Relaxed structures from a DFT study of Si on As's site at the Ga core of the 30° Shockley partial in GaAs (F-43m)

They can include metastable forms and reference structures, such as a clean host or a free molecule. Learned potentials proposed many of the starting structures, and made any amorphous part.

The defect in the perfect supercell (As287Ga288Si, charge -1), relaxed in r2SCAN:
576
Lattice="20.8284 -19.6372 0 20.8284 19.6372 0 0 0 16.0337" pbc="T T T"
As 20.827 -17.183 0
Ga 23.139 -16.365 0
As 16.199 -13.91 0.001
As 23.141 -13.91 0
Ga 18.512 -13.091 0
Ga 25.455 -13.09 0
As 11.571 -10.637 0
As 18.513 -10.636 0
As 25.456 -10.636 0
Ga 13.885 -9.818 0
Ga 20.827 -9.818 0
Ga 27.771 -9.815 -0.001
As 13.885 -7.363 0
As 20.828 -7.363 0
As 27.775 -7.362 0
Ga 9.256 -6.545 0
Ga 16.199 -6.544 0
Ga 23.144 -6.546 0
As 9.256 -4.09 0
As 16.199 -4.09 0
As 23.143 -4.091 0
As 30.095 -4.084 0.009
Ga 4.626 -3.273 0
Ga 11.57 -3.271 0
Ga 18.514 -3.272 0
Ga 25.461 -3.276 -0.001
As 4.627 -0.818 0
As 11.571 -0.816 0
As 18.515 -0.818 0
As 25.461 -0.82 0
As 32.396 -0.831 0.009
Ga 6.94 0.001 0
Ga 13.885 0.003 0
Ga 20.831 0 0
As 34.714 2.45 0
As 6.941 2.455 0
As 13.886 2.457 0
As 20.83 2.454 0
As 27.775 2.451 0
Ga 9.256 3.276 0
Ga 16.201 3.275 0
Ga 23.146 3.271 0
Ga 30.09 3.27 -0.002
Ga 37.025 3.27 -0.001
As 9.257 5.729 0
As 16.201 5.728 -0.001
As 23.144 5.726 0
As 30.086 5.727 0
Ga 18.514 6.549 0
Ga 25.459 6.544 0
Ga 32.401 6.544 0
Ga 11.571 6.552 0
As 18.513 9.002 -0.001
As 25.458 9 0
Ga 13.889 9.826 0.005
Ga 20.827 9.82 0
Ga 27.771 9.819 0
As 20.827 12.274 -0.001
As 27.771 12.274 0
Ga 16.186 13.101 0.003
Ga 23.139 13.091 0
As 23.142 15.546 0
Ga 18.508 16.358 0.005
Ga 20.822 19.634 0
Ga 19.667 -16.367 2.004
As 19.669 -13.911 2.004
As 26.614 -13.908 2.004
Ga 15.042 -13.092 2.004
Ga 21.983 -13.092 2.004
As 15.042 -10.636 2.005
As 21.984 -10.637 2.005
As 28.93 -10.634 2.003
Ga 10.414 -9.819 2.004
Ga 17.356 -9.818 2.004
Ga 24.299 -9.818 2.004
Ga 31.246 -9.81 2.001
As 10.414 -7.363 2.004
As 17.356 -7.363 2.004
As 24.3 -7.364 2.005
As 31.248 -7.359 1.998
Ga 12.728 -6.544 2.004
Ga 19.671 -6.545 2.004
Ga 26.617 -6.546 2.002
Ga 33.568 -6.537 1.994
As 5.785 -4.09 2.004
As 12.728 -4.089 2.004
As 19.671 -4.091 2.004
As 26.611 -4.092 2.007
As 33.546 -4.084 1.999
Ga 8.098 -3.272 2.004
Ga 15.042 -3.271 2.004
Ga 21.987 -3.274 2.004
Ga 28.93 -3.28 1.998
Ga 35.865 -3.287 1.994
As 1.156 -0.819 2.004
As 8.099 -0.817 2.004
As 15.043 -0.816 2.004
As 21.988 -0.819 2.004
As 28.932 -0.821 2.005
As 35.867 -0.826 1.999
Ga 3.468 0 2.004
Ga 10.413 0.002 2.004
Ga 17.358 0.001 2.004
Ga 24.305 -0.003 2.003
Ga 31.25 0 1.997
Ga 38.178 -0.007 2.001
As 3.47 2.455 2.004
As 10.414 2.456 2.004
As 17.358 2.455 2.004
As 24.303 2.453 2.004
As 31.242 2.457 2.007
As 38.183 2.451 2.003
Ga 5.784 3.275 2.004
Ga 12.728 3.276 2.004
Ga 19.673 3.274 2.004
Ga 26.619 3.269 2.003
Ga 33.558 3.269 2.002
As 12.729 5.729 2.004
As 19.673 5.728 2.003
As 26.616 5.725 2.004
As 33.557 5.726 2.005
Ga 15.045 6.546 2.006
Ga 21.987 6.546 2.004
Ga 28.93 6.545 2.004
Ga 8.1 6.55 2.004
As 15.045 8.996 2.006
As 21.986 9 2.004
As 28.929 9 2.004
Ga 17.357 9.822 2.005
Ga 24.3 9.818 2.004
As 17.356 12.274 2.002
As 24.3 12.273 2.003
Ga 19.668 13.091 2.005
Ga 26.613 13.092 2.004
As 19.676 15.545 2.006
Ga 21.986 16.363 2.006
As 20.826 -17.184 4.008
Ga 23.139 -16.365 4.008
As 16.198 -13.911 4.008
As 23.141 -13.91 4.008
Ga 18.511 -13.092 4.008
Ga 25.456 -13.09 4.008
As 11.571 -10.637 4.009
As 18.512 -10.637 4.009
As 25.457 -10.636 4.008
Ga 13.885 -9.818 4.008
Ga 20.827 -9.818 4.009
Ga 27.773 -9.816 4.007
As 13.885 -7.363 4.009
As 20.827 -7.364 4.009
As 27.774 -7.362 4.008
Ga 9.256 -6.545 4.008
Ga 16.199 -6.544 4.008
Ga 23.143 -6.546 4.009
Ga 30.093 -6.545 4.003
As 9.257 -4.09 4.008
As 16.199 -4.089 4.008
As 23.141 -4.091 4.01
As 30.088 -4.091 4.007
As 37.027 -4.092 4.006
Ga 4.628 -3.273 4.009
Ga 11.57 -3.271 4.008
Ga 18.514 -3.272 4.008
Ga 25.457 -3.275 4.009
Ga 32.41 -3.28 4.004
As 4.628 -0.818 4.008
As 11.571 -0.817 4.008
As 18.515 -0.818 4.008
As 25.459 -0.82 4.009
As 32.399 -0.822 4.007
As 39.34 -0.82 4.007
Ga 6.941 0.002 4.008
Ga 13.885 0.003 4.008
Ga 20.831 0 4.008
Ga 27.777 -0.005 4.007
Ga 34.714 -0.008 4.003
As 6.942 2.456 4.008
As 13.886 2.456 4.008
As 20.83 2.454 4.008
As 27.773 2.452 4.009
As 34.713 2.45 4.008
Ga 9.256 3.276 4.008
Ga 16.201 3.274 4.009
Ga 23.146 3.271 4.008
Ga 30.088 3.273 4.009
Ga 37.026 3.269 4.007
As 9.257 5.73 4.008
As 16.202 5.726 4.01
As 23.145 5.726 4.008
As 30.085 5.729 4.01
Ga 18.516 6.547 4.008
Ga 25.459 6.544 4.008
Ga 32.4 6.545 4.008
Ga 11.572 6.551 4.008
As 11.573 9.003 4.007
As 18.516 9 4.009
As 25.458 8.999 4.008
Ga 13.889 9.822 4.008
Ga 20.829 9.818 4.009
Ga 27.771 9.819 4.008
As 13.885 12.274 4.006
As 20.829 12.272 4.009
As 27.771 12.274 4.008
Ga 16.2 13.091 4.008
Ga 23.142 13.09 4.008
As 23.145 15.545 4.01
Ga 18.511 16.36 4.008
Ga 20.824 19.634 4.008
Ga 19.668 -16.367 6.013
As 19.669 -13.911 6.013
As 26.614 -13.908 6.013
Ga 15.041 -13.093 6.013
Ga 21.983 -13.092 6.013
As 15.041 -10.637 6.013
As 21.985 -10.637 6.013
As 28.93 -10.635 6.013
Ga 10.414 -9.818 6.013
Ga 17.355 -9.818 6.013
Ga 24.3 -9.818 6.013
As 10.414 -7.363 6.013
As 17.355 -7.363 6.013
As 24.301 -7.364 6.013
As 31.244 -7.362 6.013
Ga 12.727 -6.544 6.013
Ga 19.67 -6.545 6.013
Ga 26.618 -6.546 6.013
Ga 33.562 -6.546 6.013
As 5.787 -4.091 6.013
As 12.728 -4.089 6.013
As 19.669 -4.091 6.013
As 26.615 -4.091 6.013
As 33.557 -4.092 6.013
Ga 8.1 -3.272 6.013
Ga 15.042 -3.271 6.013
Ga 21.984 -3.273 6.013
Ga 28.935 -3.278 6.013
Ga 35.873 -3.279 6.013
As 1.155 -0.819 6.013
As 8.099 -0.817 6.013
As 15.043 -0.817 6.013
As 21.986 -0.818 6.013
As 28.931 -0.821 6.013
As 35.869 -0.822 6.013
Ga 3.468 0 6.013
Ga 10.413 0.003 6.013
Ga 17.358 0 6.013
Ga 24.303 -0.002 6.013
Ga 31.249 -0.006 6.013
Ga 38.182 -0.005 6.013
As 3.47 2.455 6.013
As 10.414 2.457 6.013
As 17.359 2.454 6.013
As 24.302 2.453 6.013
As 31.243 2.452 6.013
As 38.183 2.452 6.013
Ga 5.784 3.275 6.013
Ga 12.729 3.277 6.013
Ga 19.674 3.273 6.013
Ga 26.617 3.27 6.013
Ga 33.558 3.268 6.013
As 12.729 5.73 6.013
As 19.674 5.727 6.013
As 26.615 5.726 6.013
As 33.556 5.725 6.013
Ga 8.1 6.549 6.013
Ga 15.044 6.548 6.013
Ga 21.988 6.545 6.013
Ga 28.929 6.547 6.013
As 15.044 9.001 6.013
As 21.988 8.999 6.013
As 28.928 9.002 6.013
Ga 10.418 9.823 6.013
Ga 17.358 9.82 6.013
Ga 24.301 9.817 6.013
As 17.358 12.273 6.013
As 24.301 12.272 6.013
Ga 19.67 13.091 6.013
Ga 26.614 13.091 6.013
As 19.672 15.545 6.013
Ga 21.984 16.363 6.013
As 20.826 -17.184 8.017
Ga 23.139 -16.365 8.017
As 16.198 -13.911 8.017
As 23.141 -13.91 8.017
Ga 18.512 -13.092 8.017
Ga 25.456 -13.09 8.017
As 11.571 -10.637 8.017
As 18.512 -10.637 8.017
As 25.457 -10.636 8.017
Ga 13.885 -9.818 8.017
Ga 20.827 -9.818 8.017
Ga 27.773 -9.816 8.018
As 13.885 -7.363 8.017
As 20.828 -7.364 8.017
As 27.774 -7.362 8.018
Ga 9.256 -6.545 8.017
Ga 16.199 -6.544 8.017
Ga 23.143 -6.546 8.017
Ga 30.093 -6.545 8.022
As 9.257 -4.09 8.017
As 16.199 -4.089 8.017
As 23.14 -4.091 8.016
As 30.088 -4.091 8.019
As 37.027 -4.092 8.021
Ga 4.628 -3.273 8.016
Ga 11.571 -3.271 8.017
Ga 18.514 -3.272 8.018
Ga 25.457 -3.275 8.016
Ga 32.409 -3.28 8.022
As 4.628 -0.818 8.017
As 11.571 -0.817 8.017
As 18.515 -0.818 8.017
As 25.459 -0.819 8.017
As 32.399 -0.822 8.019
As 39.34 -0.821 8.018
Ga 6.941 0.002 8.017
Ga 13.885 0.002 8.017
Ga 20.831 0 8.017
Ga 27.777 -0.005 8.019
Ga 34.715 -0.008 8.022
As 6.942 2.456 8.017
As 13.886 2.456 8.017
As 20.83 2.454 8.017
As 27.773 2.452 8.017
As 34.713 2.45 8.018
Ga 9.256 3.276 8.017
Ga 16.202 3.273 8.016
Ga 23.146 3.271 8.018
Ga 30.088 3.273 8.017
Ga 37.026 3.269 8.018
As 9.258 5.73 8.017
As 16.202 5.726 8.016
As 23.145 5.726 8.017
As 30.085 5.729 8.016
Ga 18.516 6.547 8.017
Ga 25.459 6.544 8.018
Ga 32.4 6.544 8.017
Ga 11.572 6.551 8.018
As 11.573 9.003 8.018
As 18.516 9 8.017
As 25.458 8.999 8.017
Ga 13.889 9.823 8.018
Ga 20.829 9.818 8.017
Ga 27.771 9.819 8.017
As 13.885 12.274 8.02
As 20.829 12.272 8.017
As 27.771 12.274 8.017
Ga 16.2 13.091 8.018
Ga 23.142 13.09 8.017
As 23.145 15.545 8.016
Ga 18.511 16.36 8.018
Ga 20.824 19.634 8.018
Ga 19.667 -16.367 10.022
As 19.669 -13.911 10.021
As 26.614 -13.908 10.021
Ga 15.042 -13.092 10.021
Ga 21.983 -13.092 10.021
As 15.042 -10.636 10.021
As 21.984 -10.637 10.021
As 28.93 -10.634 10.022
Ga 10.414 -9.819 10.021
Ga 17.356 -9.818 10.021
Ga 24.299 -9.818 10.021
Ga 31.246 -9.81 10.024
As 10.414 -7.363 10.021
As 17.356 -7.363 10.021
As 24.3 -7.364 10.021
As 31.247 -7.359 10.027
Ga 12.728 -6.544 10.021
Ga 19.671 -6.545 10.021
Ga 26.617 -6.545 10.023
Ga 33.567 -6.537 10.033
As 5.785 -4.09 10.021
As 12.728 -4.09 10.021
As 19.671 -4.09 10.021
As 26.611 -4.091 10.018
As 33.546 -4.084 10.028
Ga 8.098 -3.272 10.021
Ga 15.042 -3.271 10.021
Ga 21.987 -3.273 10.021
Ga 28.93 -3.28 10.028
Ga 35.865 -3.286 10.033
As 1.156 -0.819 10.021
As 8.099 -0.817 10.021
As 15.043 -0.816 10.021
As 21.988 -0.818 10.021
As 28.932 -0.822 10.021
As 35.867 -0.825 10.027
Ga 3.468 0 10.021
Ga 10.413 0.002 10.021
Ga 17.358 0.001 10.021
Ga 24.305 -0.003 10.022
Ga 31.25 -0.001 10.029
Ga 38.178 -0.007 10.024
As 3.47 2.455 10.021
As 10.414 2.456 10.021
As 17.358 2.455 10.021
As 24.303 2.453 10.021
As 31.242 2.456 10.019
As 38.183 2.451 10.022
Ga 5.784 3.275 10.021
Ga 12.728 3.276 10.021
Ga 19.673 3.274 10.021
Ga 26.619 3.269 10.022
Ga 33.557 3.269 10.023
As 12.729 5.729 10.021
As 19.673 5.728 10.022
As 26.616 5.725 10.021
As 33.557 5.726 10.021
Ga 15.045 6.546 10.019
Ga 21.987 6.546 10.021
Ga 28.93 6.545 10.021
Ga 8.1 6.55 10.022
As 15.045 8.996 10.019
As 21.986 9 10.022
As 28.929 9 10.021
Ga 17.357 9.822 10.021
Ga 24.3 9.818 10.021
As 17.356 12.274 10.024
As 24.3 12.273 10.022
Ga 19.668 13.091 10.021
Ga 26.613 13.092 10.021
As 19.676 15.545 10.02
Ga 21.985 16.362 10.019
As 20.827 -17.183 12.026
Ga 23.139 -16.364 12.025
As 16.199 -13.91 12.025
As 23.141 -13.91 12.025
Ga 18.512 -13.091 12.025
Ga 25.455 -13.09 12.025
As 11.571 -10.637 12.025
As 18.513 -10.636 12.025
As 25.456 -10.636 12.025
Ga 13.885 -9.818 12.025
Ga 20.827 -9.818 12.025
Ga 27.771 -9.815 12.026
As 13.885 -7.363 12.025
As 20.828 -7.363 12.025
As 27.775 -7.362 12.026
Ga 9.256 -6.545 12.025
Ga 16.199 -6.544 12.025
Ga 23.144 -6.545 12.025
Ga 30.092 -6.536 12.038
As 9.256 -4.09 12.025
As 16.199 -4.09 12.025
As 23.143 -4.091 12.025
As 30.097 -4.084 12.018
As 37.031 -4.084 12.038
Ga 4.626 -3.273 12.025
Ga 11.57 -3.271 12.025
Ga 18.514 -3.272 12.025
Ga 25.461 -3.276 12.027
As 4.627 -0.818 12.025
As 11.571 -0.816 12.025
As 18.515 -0.818 12.025
As 25.461 -0.82 12.026
As 32.396 -0.832 12.018
As 39.34 -0.821 12.027
Ga 6.94 0.001 12.025
Ga 13.885 0.003 12.025
Ga 20.831 0 12.025
Ga 27.781 -0.007 12.029
Ga 34.707 -0.011 12.038
As 34.713 2.45 12.026
As 6.941 2.456 12.025
As 13.886 2.457 12.025
As 20.83 2.454 12.026
As 27.775 2.451 12.026
Ga 9.255 3.276 12.025
Ga 16.201 3.275 12.025
Ga 23.146 3.271 12.026
Ga 30.09 3.27 12.027
Ga 37.024 3.27 12.027
As 9.257 5.729 12.026
As 16.201 5.728 12.026
As 23.144 5.726 12.026
As 30.086 5.727 12.025
Ga 18.514 6.549 12.025
Ga 25.459 6.544 12.026
Ga 32.4 6.544 12.026
Ga 11.571 6.553 12.025
As 11.573 9.003 12.027
As 18.513 9.002 12.026
As 25.458 9 12.026
Ga 13.889 9.826 12.021
Ga 20.827 9.82 12.025
Ga 27.771 9.819 12.025
As 13.88 12.267 12.038
As 20.827 12.274 12.027
As 27.771 12.274 12.025
Ga 16.186 13.101 12.024
Ga 23.139 13.091 12.025
As 23.142 15.546 12.026
Ga 18.508 16.358 12.021
Ga 20.822 19.634 12.025
Ga 32.441 -3.303 12.093
Ga 19.669 -16.362 14.03
As 19.671 -13.907 14.03
As 26.611 -13.911 14.03
Ga 15.042 -13.092 14.03
Ga 21.984 -13.089 14.03
As 15.042 -10.636 14.03
As 21.985 -10.635 14.03
As 28.925 -10.64 14.03
Ga 10.414 -9.818 14.03
Ga 17.356 -9.818 14.03
Ga 24.3 -9.817 14.03
Ga 31.238 -9.811 14.03
As 10.414 -7.363 14.029
As 17.356 -7.363 14.03
As 24.301 -7.363 14.03
As 31.256 -7.37 14.03
Ga 12.728 -6.544 14.03
Ga 19.671 -6.545 14.03
Ga 26.617 -6.545 14.03
Ga 33.557 -6.467 14.029
As 5.785 -4.09 14.029
As 12.728 -4.089 14.03
As 19.671 -4.09 14.03
As 26.619 -4.091 14.03
Si 33.558 -4.093 14.031
Ga 8.098 -3.271 14.03
Ga 15.042 -3.271 14.03
Ga 21.987 -3.274 14.03
Ga 28.944 -3.286 14.029
Ga 35.795 -3.302 14.03
As 1.154 -0.82 14.029
As 8.099 -0.817 14.029
As 15.043 -0.817 14.03
As 21.988 -0.819 14.029
As 28.938 -0.825 14.03
As 35.881 -0.832 14.03
Ga 3.466 -0.001 14.03
Ga 10.413 0.003 14.03
Ga 17.358 0.001 14.03
Ga 24.305 -0.003 14.03
Ga 31.26 -0.011 14.03
Ga 38.175 0.001 14.03
As 31.244 2.449 14.029
As 3.468 2.454 14.029
As 10.414 2.457 14.029
As 17.358 2.455 14.029
As 24.303 2.453 14.03
As 38.188 2.458 14.03
Ga 5.782 3.273 14.03
Ga 12.728 3.278 14.03
Ga 19.673 3.274 14.03
Ga 26.619 3.269 14.03
Ga 33.557 3.269 14.03
As 12.729 5.731 14.03
As 19.672 5.728 14.029
As 26.616 5.726 14.03
As 33.557 5.726 14.03
Ga 8.097 6.547 14.03
Ga 21.987 6.546 14.03
Ga 28.93 6.545 14.03
Ga 15.044 6.552 14.029
As 15.041 9.002 14.03
As 21.986 9 14.03
As 28.928 9.001 14.03
Ga 17.353 9.826 14.03
Ga 24.299 9.818 14.03
As 17.35 12.278 14.03
As 24.299 12.273 14.029
Ga 19.662 13.092 14.03
Ga 26.612 13.092 14.03
As 19.669 15.546 14.03
Ga 21.979 16.361 14.03
Ga 30.093 -6.536 16.022
As 37.032 -4.084 16.022
Ga 32.439 -3.302 15.968
As 39.34 -0.821 16.032
Ga 27.781 -0.007 16.031
Ga 34.707 -0.011 16.021
As 11.573 9.002 16.032
As 13.879 12.267 16.021
